Relaxed surfaces of Fe2O3 (C2/c)

Miller indices refer to the conventional cell with roughly a = 8.4 Å, b = 8.4 Å, c = 13.2 Å, beta = 108.4°. A slab's termination, or an adsorbate's site, needn't be the most stable one. Unless it was free, the lattice is the bulk crystal's, which may come from another functional.

A (001) slab (32 Fe and 48 O atoms, net moment 40 μB), relaxed in r2SCAN+U:
80
Lattice="8.3832 0 0 0 8.401 0 0 0 26.5559" pbc="T T F"
O 4.58 4.623 7.55
O 0.14 0.174 7.866
O 8.223 4.092 7.997
O 4.055 8.269 7.997
O 6.367 2.166 8.097
O 2.13 6.413 8.106
O 1.931 1.961 8.172
Fe 8.349 2.13 8.244
Fe 6.244 4.128 8.172
Fe 4.096 6.29 8.177
Fe 2.094 8.394 8.241
O 6.256 6.295 8.465
Fe 5.101 1.102 8.959
Fe 1.059 5.15 8.962
Fe 7.526 7.572 8.983
Fe 2.154 2.179 10.071
O 6.249 -0.001 10.168
O 2.128 0.134 10.165
O 4.128 2.056 10.224
O 0.108 2.164 10.168
O 6.291 4.134 10.176
O 2.029 4.168 10.21
O 4.115 6.329 10.179
O 8.335 6.291 10.179
Fe 5.93 5.946 10.374
Fe 7.436 3.176 11.266
Fe 3.147 7.476 11.253
Fe 6.348 0.09 12.103
Fe 4.272 2.235 12.138
Fe 2.209 4.32 12.102
Fe 0.06 6.394 12.14
O 2.218 2.262 12.177
O 6.342 6.387 12.238
O 4.308 0.15 12.326
O 6.269 2.076 12.308
O 0.119 4.365 12.321
O 2.047 6.326 12.311
O 8.283 8.337 12.311
O 4.155 4.189 12.398
Fe 1.047 1.128 13.146
Fe 5.239 5.305 13.41
O 6.239 0.106 14.245
O 4.311 2.067 14.235
O 8.347 2.243 14.158
O 2.077 4.356 14.248
O 0.116 6.282 14.23
O 4.091 6.497 14.245
O 2.15 0.045 14.318
Fe 4.251 0.038 14.416
Fe 0.081 4.197 14.418
O 6.41 4.171 14.379
Fe 6.401 2.113 14.453
Fe 2.156 6.342 14.453
Fe 3.244 3.256 15.29
Fe 7.339 7.357 15.303
Fe 1.738 0.487 16.182
O 6.221 2.264 16.346
O 8.319 4.376 16.332
O 4.144 0.141 16.377
O 8.307 0.103 16.377
O 2.099 2.298 16.379
O 4.3 4.269 16.388
O 6.32 6.298 16.39
O 2.057 6.433 16.388
Fe 6.345 4.253 16.485
Fe 5.251 1.283 17.594
Fe 0.91 5.33 17.597
Fe 3.334 7.262 17.573
O 2.064 0.137 18.091
Fe 4.157 4.302 18.312
Fe 6.286 6.439 18.315
O 6.321 0.02 18.449
Fe 8.288 0.143 18.378
Fe 2.053 2.304 18.384
O 6.123 4.471 18.384
O 2.175 4.266 18.459
O 4.031 2.341 18.559
O 8.246 6.564 18.559
O 4.331 6.259 18.69
O 0.389 1.809 19.006
